Relaxed structures from a DFT study of the aqueous cleavage of the Si-O bond of Si(OH)2-O in the ring Si(OH)2O(SiH2O)3 (a cluster model of SiO2) by OH⁻; 3 further explicit waters

They can include metastable forms and fragments. Learned potentials proposed many of the starting structures.

The reactants' complex (15 H, 10 O and 4 Si atoms, charge -1, singlet), relaxed in B3LYP-D4 in a continuum of water:
29
pbc="F F F"
O -0.156 2.724 0.347
Si 0.155 1.128 0.14
O -1.1 0.164 0.278
O 1.329 0.797 1.257
Si 2.051 -0.473 1.984
O 2.28 -1.694 0.912
Si 2.834 -2.237 -0.529
O 2.372 -1.248 -1.743
Si 1.387 -0.136 -2.436
O 0.887 0.958 -1.337
O -1.96 -0.465 2.729
O -2.5 3.514 -0.799
O -0.8 -2.424 -0.309
O -3.409 0.949 -0.696
H -0.98 3.07 -0.082
H -1.617 -0.224 1.822
H 1.194 -1.004 3.065
H 3.357 -0.018 2.503
H 4.312 -2.258 -0.505
H 2.277 -3.585 -0.746
H 0.227 -0.833 -3.032
H 2.171 0.574 -3.466
H -1.2 -0.864 3.178
H -2.934 2.621 -0.819
H -2.401 3.769 -1.728
H -0.905 -1.454 -0.093
H -0.262 -2.774 0.415
H -2.542 0.608 -0.31
H -4.069 0.816 0

The products' complex (15 H, 10 O and 4 Si atoms, charge -1, singlet), relaxed in B3LYP-D4 in a continuum of water:
29
pbc="F F F"
O 1.268 0.6 -0.704
Si 0.245 1.305 0.353
O 0.86 2.719 0.878
O -1.156 1.682 -0.404
Si -2.784 1.583 -0.463
O -3.296 0.106 0.02
Si -3.176 -1.529 -0.062
O -2.244 -1.99 -1.311
Si -0.9 -1.792 -2.272
O 0.456 -1.672 -1.435
O -0.069 0.311 1.613
O 3.365 2.512 1.876
O 3.895 0.539 0.05
O 0.491 -2.271 1.122
H 0.966 -0.334 -1.055
H 1.761 2.69 1.297
H -3.383 2.577 0.45
H -3.193 1.816 -1.863
H -4.536 -2.07 -0.268
H -2.601 -2.01 1.211
H -1.162 -0.566 -3.082
H -0.918 -2.976 -3.174
H 0.141 -0.657 1.502
H 3.374 2.149 2.775
H 3.666 1.769 1.293
H 4.072 -0.333 0.434
H 2.958 0.493 -0.267
H 0.502 -2.147 0.123
H 1.399 -2.504 1.364

An intermediate (15 H, 10 O and 4 Si atoms, charge -1, singlet), relaxed in B3LYP-D4 in a continuum of water:
29
pbc="F F F"
O 0.748 -1.833 -0.056
Si -0.779 -1.506 0.606
O -1.545 -2.509 1.725
O 0.005 -0.604 1.911
Si 1.406 -0.031 2.447
O 1.769 1.422 1.738
Si 1.14 2.646 0.862
O -0.262 2.176 0.134
Si -1.692 1.432 0.531
O -1.644 -0.135 0.122
O -1.482 -2.449 -0.726
O 0.377 1.241 -2.589
O 2.517 -0.093 -1.324
O -1.189 -1.002 -2.99
H 0.69 -2.433 -0.814
H -1.348 -2.243 2.635
H 2.555 -0.926 2.175
H 1.301 0.222 3.905
H 2.084 3.027 -0.205
H 0.854 3.784 1.764
H -1.947 1.65 1.972
H -2.738 2.075 -0.29
H -2.434 -2.587 -0.63
H -0.2 0.448 -2.71
H 0.086 1.642 -1.751
H 1.947 -0.69 -0.792
H 1.861 0.426 -1.84
H -0.779 -1.591 -3.641
H -1.301 -1.56 -2.17
